Relaxed structures from a DFT study of the reaction AsH3(g) → AsH2* + H* (dissociative adsorption) at two neighbouring top atoms (bare Si and bare Si) on otherwise H-covered Si(111)

They can include metastable forms and reference structures, such as a clean host or a free molecule. Learned potentials proposed many of the starting structures, and made any amorphous part.

A slab (H16Si72), relaxed in r2SCAN+rVV10 with the first 27 atoms held:
88
Lattice="11.5311 0 0 -5.7655 9.9862 0 0 0 25" pbc="T T F"
H 0 0 6
H 3.844 0 6
H 7.687 0 6
H -1.922 3.329 6
H 1.922 3.329 6
H 5.765 3.329 6
H -3.844 6.657 6
H 0 6.657 6
H 3.844 6.657 6
Si 0 0 7.49
Si 3.844 0 7.49
Si 7.687 0 7.49
Si -1.922 3.329 7.49
Si 1.922 3.329 7.49
Si 5.765 3.329 7.49
Si -3.844 6.657 7.49
Si 0 6.657 7.49
Si 3.844 6.657 7.49
Si 0 2.219 8.275
Si 3.844 2.219 8.275
Si 7.687 2.219 8.275
Si -1.922 5.548 8.275
Si 1.922 5.548 8.275
Si 5.766 5.548 8.275
Si -3.844 8.877 8.275
Si 0 8.877 8.275
Si 3.844 8.877 8.275
Si 0 2.22 10.628
Si 3.844 2.219 10.627
Si 7.688 2.216 10.622
Si -1.922 5.548 10.627
Si 1.921 5.547 10.628
Si 5.761 5.541 10.621
Si -3.839 8.883 10.621
Si 0.003 8.878 10.622
Si 3.847 8.875 10.621
Si 1.923 1.117 11.421
Si 5.767 1.109 11.411
Si 9.611 1.107 11.409
Si 0.001 4.437 11.42
Si 3.837 4.434 11.422
Si 7.685 4.435 11.402
Si -1.92 7.77 11.402
Si 1.925 7.767 11.409
Si 5.775 7.762 11.384
Si 5.788 7.753 13.726
Si 1.92 1.121 13.785
Si 5.769 1.108 13.764
Si 9.616 1.103 13.762
Si -0.017 4.448 13.786
Si 3.833 4.435 13.785
Si 7.677 4.434 13.751
Si -1.922 7.778 13.751
Si 1.931 7.765 13.762
Si 9.595 3.323 14.539
Si -3.831 6.65 14.534
Si -0.001 6.673 14.542
Si 3.867 6.662 14.524
Si 1.927 9.983 14.548
Si 5.774 9.964 14.522
Si 3.846 0.003 14.55
Si 1.892 3.346 14.594
Si 5.763 3.326 14.55
Si -1.898 3.308 16.894
Si 5.786 3.321 16.902
Si -3.812 6.639 16.884
Si 0.034 6.646 16.896
Si 3.886 6.657 16.876
Si -5.743 9.946 16.875
Si -1.903 9.973 16.902
Si 1.939 9.976 16.899
Si 1.94 3.324 17.006
Si 0.022 2.169 17.537
Si 1.977 5.557 17.562
Si 3.884 2.196 17.689
Si 7.708 2.207 17.662
Si -1.888 5.53 17.651
Si 5.796 5.541 17.655
Si -3.82 8.854 17.655
Si 0.021 8.864 17.663
Si 3.86 8.866 17.657
H -1.91 5.541 19.146
H 3.912 2.18 19.183
H 7.706 2.21 19.157
H 5.79 5.556 19.15
H -3.838 8.852 19.15
H 0.016 8.867 19.158
H 3.87 8.862 19.151

A slab (H16Si72), relaxed in r2SCAN+rVV10 with the first 27 atoms held:
88
Lattice="11.5311 0 0 -5.7655 9.9862 0 0 0 25" pbc="T T F"
H 0 0 6
H 3.844 0 6
H 7.687 0 6
H -1.922 3.329 6
H 1.922 3.329 6
H 5.765 3.329 6
H -3.844 6.657 6
H 0 6.657 6
H 3.844 6.657 6
Si 0 0 7.49
Si 3.844 0 7.49
Si 7.687 0 7.49
Si -1.922 3.329 7.49
Si 1.922 3.329 7.49
Si 5.765 3.329 7.49
Si -3.844 6.657 7.49
Si 0 6.657 7.49
Si 3.844 6.657 7.49
Si 0 2.219 8.275
Si 3.844 2.219 8.275
Si 7.687 2.219 8.275
Si -1.922 5.548 8.275
Si 1.922 5.548 8.275
Si 5.766 5.548 8.275
Si -3.844 8.877 8.275
Si 0 8.877 8.275
Si 3.844 8.877 8.275
Si 0 2.22 10.626
Si 3.844 2.219 10.625
Si 7.688 2.218 10.624
Si -1.921 5.547 10.625
Si 1.921 5.548 10.626
Si 5.765 5.546 10.621
Si -3.843 8.878 10.621
Si 0.001 8.877 10.624
Si 3.843 8.877 10.624
Si 1.922 1.11 11.411
Si 5.767 1.109 11.41
Si 9.61 1.109 11.413
Si 0.001 4.437 11.417
Si 3.844 4.438 11.41
Si 7.687 4.438 11.406
Si -1.921 7.767 11.406
Si 1.923 7.766 11.413
Si 5.768 7.766 11.4
Si 5.771 7.764 13.749
Si 1.922 1.108 13.765
Si 5.767 1.109 13.763
Si 9.612 1.109 13.768
Si 0 4.438 13.775
Si 3.845 4.439 13.765
Si 7.685 4.438 13.757
Si -1.923 7.769 13.757
Si 1.924 7.766 13.768
Si 3.845 -0.001 14.547
Si 5.767 3.328 14.547
Si 9.605 3.329 14.549
Si -3.841 6.656 14.542
Si -0.002 6.66 14.549
Si 3.852 6.659 14.544
Si 5.768 9.978 14.544
Si 1.925 3.327 14.554
Si 1.923 9.985 14.551
Si 1.931 3.323 16.922
Si 5.769 3.327 16.899
Si 9.606 3.329 16.908
Si -3.839 6.655 16.893
Si -0.002 6.66 16.908
Si 3.856 6.66 16.902
Si -1.919 9.984 16.899
Si 1.925 9.984 16.902
Si 5.77 9.974 16.902
Si 0 2.21 17.589
Si 1.93 5.552 17.59
Si 3.856 2.212 17.671
Si 7.687 2.215 17.667
Si -1.921 5.547 17.668
Si 5.774 5.545 17.663
Si -3.836 8.871 17.664
Si 0.003 8.878 17.667
Si 3.845 8.876 17.669
H 3.866 2.206 19.166
H 7.682 2.216 19.163
H 5.779 5.546 19.159
H -1.932 5.554 19.163
H -3.835 8.865 19.159
H -0.001 8.883 19.163
H 3.846 8.875 19.164

A slab (H16Si72), relaxed in r2SCAN+rVV10 with the first 27 atoms held:
88
Lattice="11.5311 0 0 -5.7655 9.9862 0 0 0 30" pbc="T T F"
H 0 0 6
H 3.844 0 6
H 7.687 0 6
H -1.922 3.329 6
H 1.922 3.329 6
H 5.765 3.329 6
H -3.844 6.657 6
H 0 6.657 6
H 3.844 6.657 6
Si 0 0 7.49
Si 3.844 0 7.49
Si 7.687 0 7.49
Si -1.922 3.329 7.49
Si 1.922 3.329 7.49
Si 5.765 3.329 7.49
Si -3.844 6.657 7.49
Si 0 6.657 7.49
Si 3.844 6.657 7.49
Si 0 2.219 8.275
Si 3.844 2.219 8.275
Si 7.687 2.219 8.275
Si -1.922 5.548 8.275
Si 1.922 5.548 8.275
Si 5.766 5.548 8.275
Si -3.844 8.877 8.275
Si 0 8.877 8.275
Si 3.844 8.877 8.275
Si 0 2.22 10.628
Si 3.844 2.219 10.627
Si 7.688 2.216 10.622
Si -1.922 5.548 10.627
Si 1.921 5.547 10.628
Si 5.761 5.541 10.621
Si -3.839 8.883 10.621
Si 0.003 8.878 10.622
Si 3.847 8.875 10.621
Si 1.923 1.117 11.421
Si 5.767 1.109 11.411
Si 9.611 1.107 11.409
Si 0.001 4.437 11.42
Si 3.837 4.434 11.421
Si 7.685 4.435 11.402
Si -1.92 7.77 11.402
Si 1.925 7.767 11.409
Si 5.775 7.762 11.384
Si 5.788 7.754 13.726
Si 1.92 1.121 13.785
Si 5.769 1.108 13.763
Si 9.616 1.103 13.762
Si -0.017 4.448 13.786
Si 3.833 4.435 13.785
Si 7.677 4.434 13.751
Si -1.922 7.778 13.751
Si 1.931 7.765 13.762
Si 9.595 3.323 14.539
Si -3.831 6.65 14.534
Si -0.001 6.673 14.542
Si 3.867 6.662 14.524
Si 1.927 9.983 14.548
Si 5.774 9.964 14.522
Si 3.846 0.003 14.55
Si 1.892 3.346 14.594
Si 5.763 3.326 14.55
Si -1.898 3.308 16.894
Si 5.786 3.321 16.902
Si -3.812 6.639 16.884
Si 0.034 6.646 16.896
Si 3.886 6.657 16.876
Si -5.743 9.946 16.875
Si -1.903 9.973 16.902
Si 1.939 9.976 16.899
Si 1.94 3.324 17.006
Si 0.022 2.169 17.536
Si 1.977 5.557 17.562
Si 3.884 2.196 17.689
Si 7.708 2.207 17.662
Si -1.888 5.53 17.651
Si 5.796 5.541 17.655
Si -3.82 8.854 17.655
Si 0.021 8.864 17.663
Si 3.86 8.866 17.656
H -1.91 5.541 19.146
H 3.912 2.18 19.183
H 7.706 2.21 19.157
H 5.79 5.557 19.15
H -3.838 8.852 19.15
H 0.016 8.867 19.158
H 3.87 8.862 19.151

A slab (H16Si72), relaxed in r2SCAN+rVV10 with the first 27 atoms held:
88
Lattice="11.5311 0 0 -5.7655 9.9862 0 0 0 30" pbc="T T F"
H 0 0 6
H 3.844 0 6
H 7.687 0 6
H -1.922 3.329 6
H 1.922 3.329 6
H 5.765 3.329 6
H -3.844 6.657 6
H 0 6.657 6
H 3.844 6.657 6
Si 0 0 7.49
Si 3.844 0 7.49
Si 7.687 0 7.49
Si -1.922 3.329 7.49
Si 1.922 3.329 7.49
Si 5.765 3.329 7.49
Si -3.844 6.657 7.49
Si 0 6.657 7.49
Si 3.844 6.657 7.49
Si 0 2.219 8.275
Si 3.844 2.219 8.275
Si 7.687 2.219 8.275
Si -1.922 5.548 8.275
Si 1.922 5.548 8.275
Si 5.766 5.548 8.275
Si -3.844 8.877 8.275
Si 0 8.877 8.275
Si 3.844 8.877 8.275
Si 0 2.22 10.626
Si 3.844 2.219 10.625
Si 7.688 2.218 10.624
Si -1.921 5.547 10.625
Si 1.921 5.548 10.626
Si 5.765 5.546 10.621
Si -3.843 8.878 10.621
Si 0.001 8.877 10.624
Si 3.843 8.877 10.625
Si 1.922 1.109 11.411
Si 5.766 1.109 11.41
Si 9.61 1.109 11.413
Si 0.001 4.438 11.417
Si 3.844 4.438 11.411
Si 7.687 4.438 11.406
Si -1.921 7.767 11.406
Si 1.923 7.766 11.413
Si 5.768 7.766 11.4
Si 5.771 7.764 13.749
Si 1.922 1.108 13.765
Si 5.767 1.109 13.763
Si 9.612 1.109 13.768
Si 0.001 4.438 13.775
Si 3.845 4.439 13.765
Si 7.686 4.438 13.757
Si -1.923 7.769 13.757
Si 1.924 7.765 13.768
Si 3.845 -0.001 14.548
Si 5.767 3.328 14.547
Si -3.841 6.656 14.542
Si -0.002 6.66 14.55
Si 3.852 6.659 14.544
Si 5.768 9.978 14.544
Si 7.689 -0.001 14.551
Si 1.925 3.327 14.555
Si 9.606 3.329 14.55
Si 1.93 3.324 16.924
Si 5.769 3.327 16.899
Si 9.608 3.328 16.909
Si -3.839 6.655 16.893
Si 0 6.659 16.908
Si 3.855 6.659 16.902
Si -1.919 9.984 16.899
Si 1.925 9.984 16.903
Si 5.769 9.976 16.902
Si 0.001 2.21 17.595
Si 1.93 5.552 17.595
Si 3.855 2.213 17.671
Si 7.688 2.216 17.667
Si -1.921 5.547 17.668
Si 5.774 5.545 17.663
Si -3.837 8.871 17.663
Si 0.003 8.878 17.667
Si 3.846 8.875 17.669
H 3.867 2.206 19.166
H 7.681 2.217 19.163
H 5.779 5.546 19.158
H -1.932 5.554 19.163
H -3.835 8.865 19.159
H -0.001 8.883 19.163
H 3.848 8.874 19.164

A slab (AsH19Si72), relaxed in r2SCAN+rVV10 with the first 27 atoms held:
92
Lattice="11.5311 0 0 -5.7655 9.9862 0 0 0 30" pbc="T T F"
H 0 0 6
H 3.844 0 6
H 7.687 0 6
H -1.922 3.329 6
H 1.922 3.329 6
H 5.765 3.329 6
H -3.844 6.657 6
H 0 6.657 6
H 3.844 6.657 6
Si 0 0 7.49
Si 3.844 0 7.49
Si 7.687 0 7.49
Si -1.922 3.329 7.49
Si 1.922 3.329 7.49
Si 5.765 3.329 7.49
Si -3.844 6.657 7.49
Si 0 6.657 7.49
Si 3.844 6.657 7.49
Si 0 2.219 8.275
Si 3.844 2.219 8.275
Si 7.687 2.219 8.275
Si -1.922 5.548 8.275
Si 1.922 5.548 8.275
Si 5.766 5.548 8.275
Si -3.844 8.877 8.275
Si 0 8.877 8.275
Si 3.844 8.877 8.275
Si 0.001 2.22 10.624
Si 3.845 2.22 10.625
Si 7.687 2.219 10.624
Si -1.921 5.549 10.623
Si 1.923 5.549 10.624
Si 5.765 5.549 10.622
Si -3.844 8.873 10.626
Si 0.002 8.874 10.626
Si 3.842 8.874 10.625
Si 1.923 1.107 11.406
Si 5.767 1.108 11.411
Si 9.61 1.108 11.406
Si 0.001 4.44 11.406
Si 3.847 4.44 11.41
Si 7.687 4.439 11.406
Si -1.92 7.765 11.414
Si 1.923 7.765 11.417
Si 5.764 7.765 11.415
Si 1.93 1.112 13.758
Si 5.768 1.109 13.765
Si 9.604 1.105 13.759
Si 7.678 4.444 13.759
Si 0.011 4.45 13.757
Si 3.849 4.45 13.761
Si 5.752 7.75 13.772
Si -1.91 7.757 13.767
Si 1.925 7.754 13.771
Si -1.919 3.334 14.515
Si 1.931 3.332 14.535
Si -3.841 6.662 14.55
Si -5.761 9.98 14.522
Si -1.919 9.978 14.539
Si 1.921 9.976 14.55
Si 5.763 3.327 14.555
Si 0.007 6.655 14.583
Si 3.836 6.653 14.601
Si 5.761 3.339 16.913
Si 9.57 3.361 16.87
Si 1.977 3.484 16.884
Si 0.11 6.596 16.938
Si 7.68 6.644 16.903
Si 5.76 9.933 16.878
Si -1.903 9.982 16.888
Si 1.918 9.971 16.903
Si 3.741 6.586 16.965
Si 0.043 2.245 17.378
Si 3.823 2.221 17.637
Si -1.888 5.58 17.646
Si -3.823 8.872 17.647
Si 7.682 2.205 17.654
Si 5.74 5.562 17.672
Si 0.002 8.837 17.657
Si 3.829 8.838 17.661
Si 1.909 5.535 18.061
H 3.817 2.216 19.138
H -1.924 5.524 19.146
H -3.848 8.897 19.147
H 7.724 2.222 19.154
H 5.786 5.538 19.169
H -0.001 8.882 19.154
H 3.854 8.906 19.16
As 0.062 2.352 19.793
H -0.393 3.632 20.417
H 10.746 1.346 20.514
H 1.39 2.148 20.452

A slab (AsH19Si72), relaxed in r2SCAN+rVV10 with the first 27 atoms held:
92
Lattice="11.5311 0 0 -5.7655 9.9862 0 0 0 30" pbc="T T F"
H 0 0 6
H 3.844 0 6
H 7.687 0 6
H -1.922 3.329 6
H 1.922 3.329 6
H 5.765 3.329 6
H -3.844 6.657 6
H 0 6.657 6
H 3.844 6.657 6
Si 0 0 7.49
Si 3.844 0 7.49
Si 7.687 0 7.49
Si -1.922 3.329 7.49
Si 1.922 3.329 7.49
Si 5.765 3.329 7.49
Si -3.844 6.657 7.49
Si 0 6.657 7.49
Si 3.844 6.657 7.49
Si 0 2.219 8.275
Si 3.844 2.219 8.275
Si 7.687 2.219 8.275
Si -1.922 5.548 8.275
Si 1.922 5.548 8.275
Si 5.766 5.548 8.275
Si -3.844 8.877 8.275
Si 0 8.877 8.275
Si 3.844 8.877 8.275
Si 0.001 2.22 10.624
Si 3.845 2.22 10.625
Si 7.686 2.219 10.624
Si -1.922 5.549 10.624
Si 1.924 5.549 10.624
Si 5.765 5.549 10.622
Si -3.844 8.874 10.626
Si 0.001 8.875 10.626
Si 3.843 8.874 10.625
Si 1.924 1.108 11.407
Si 5.767 1.109 11.411
Si 9.609 1.108 11.405
Si 0.001 4.44 11.406
Si 3.847 4.44 11.411
Si 7.686 4.439 11.407
Si -1.921 7.766 11.414
Si 1.923 7.765 11.417
Si 5.765 7.765 11.414
Si 1.929 1.113 13.759
Si 5.768 1.11 13.765
Si 9.603 1.105 13.758
Si 7.677 4.443 13.76
Si 0.009 4.451 13.756
Si 3.848 4.45 13.763
Si 5.754 7.749 13.77
Si -1.911 7.758 13.767
Si 1.924 7.754 13.77
Si -1.92 3.334 14.514
Si 1.928 3.334 14.538
Si -5.761 9.979 14.518
Si -1.919 9.98 14.54
Si 1.921 9.977 14.55
Si 5.762 3.328 14.558
Si -3.84 6.661 14.551
Si 0.006 6.656 14.581
Si 3.836 6.653 14.599
Si 5.761 3.339 16.916
Si 9.573 3.361 16.868
Si 1.975 3.485 16.887
Si 0.108 6.6 16.936
Si 7.683 6.642 16.905
Si 5.76 9.93 16.872
Si -1.904 9.985 16.889
Si 1.919 9.971 16.903
Si 3.745 6.587 16.962
Si 0.04 2.238 17.382
Si 3.821 2.224 17.641
Si -1.884 5.577 17.648
Si -3.823 8.872 17.645
Si 7.685 2.205 17.654
Si 5.742 5.562 17.674
Si 0.002 8.84 17.657
Si 3.83 8.838 17.661
Si 1.91 5.544 18.054
H 3.802 2.218 19.142
H -1.912 5.51 19.148
H -3.848 8.895 19.146
H 7.724 2.221 19.154
H 5.785 5.54 19.171
H -0.001 8.882 19.155
H 3.863 8.913 19.159
As 0.081 2.34 19.799
H 1.037 3.362 20.334
H 0.471 1.092 20.532
H -1.188 2.706 20.503

A slab (AsH19Si72, net moment 2 μB), relaxed in r2SCAN+rVV10 with the first 27 atoms held:
92
Lattice="11.5311 0 0 -5.7655 9.9862 0 0 0 30" pbc="T T F"
H 0 0 6
H 3.844 0 6
H 7.687 0 6
H -1.922 3.329 6
H 1.922 3.329 6
H 5.765 3.329 6
H -3.844 6.657 6
H 0 6.657 6
H 3.844 6.657 6
Si 0 0 7.49
Si 3.844 0 7.49
Si 7.687 0 7.49
Si -1.922 3.329 7.49
Si 1.922 3.329 7.49
Si 5.765 3.329 7.49
Si -3.844 6.657 7.49
Si 0 6.657 7.49
Si 3.844 6.657 7.49
Si 0 2.219 8.275
Si 3.844 2.219 8.275
Si 7.687 2.219 8.275
Si -1.922 5.548 8.275
Si 1.922 5.548 8.275
Si 5.766 5.548 8.275
Si -3.844 8.877 8.275
Si 0 8.877 8.275
Si 3.844 8.877 8.275
Si 0 2.219 10.625
Si 3.844 2.219 10.625
Si 7.688 2.219 10.624
Si -1.921 5.547 10.624
Si 1.922 5.548 10.626
Si 5.766 5.547 10.624
Si -3.843 8.876 10.62
Si 0.001 8.876 10.625
Si 3.843 8.876 10.625
Si 1.923 1.108 11.406
Si 5.767 1.109 11.411
Si 9.61 1.109 11.411
Si 0 4.438 11.414
Si 3.844 4.438 11.411
Si 7.689 4.438 11.411
Si -1.922 7.767 11.407
Si 1.923 7.766 11.414
Si 5.768 7.766 11.405
Si 1.923 1.105 13.757
Si 5.767 1.108 13.764
Si 9.61 1.109 13.765
Si 0 4.438 13.77
Si 3.845 4.439 13.765
Si 7.689 4.437 13.764
Si -1.923 7.768 13.758
Si 1.923 7.765 13.769
Si 5.77 7.766 13.756
Si 1.925 3.324 14.542
Si 5.767 3.328 14.548
Si -3.841 6.657 14.548
Si 3.85 6.658 14.548
Si -5.764 9.983 14.545
Si -1.921 9.985 14.548
Si -1.921 3.327 14.555
Si -0.003 6.659 14.55
Si 1.924 9.985 14.552
Si 3.846 -0.001 16.9
Si -1.921 3.327 16.91
Si 1.93 3.325 16.899
Si 5.768 3.327 16.899
Si -3.841 6.656 16.901
Si -0.003 6.659 16.91
Si 3.853 6.659 16.907
Si -5.763 9.982 16.896
Si 1.924 9.985 16.905
Si 0.008 2.216 17.649
Si 1.926 5.546 17.591
Si 3.85 2.217 17.666
Si 7.686 2.217 17.668
Si -1.921 5.546 17.671
Si 5.772 5.544 17.666
Si -3.841 8.876 17.664
Si 0.002 8.878 17.669
Si 3.847 8.877 17.667
H 0.024 2.208 19.158
H 3.847 2.216 19.161
H 7.671 2.219 19.162
H 5.776 5.543 19.162
H -1.926 5.55 19.166
H -3.846 8.881 19.161
H -0.002 8.884 19.164
H 3.852 8.872 19.162
H 9.719 0.989 20.832
H 9.684 3.146 20.906
As -0.958 2.06 21.494
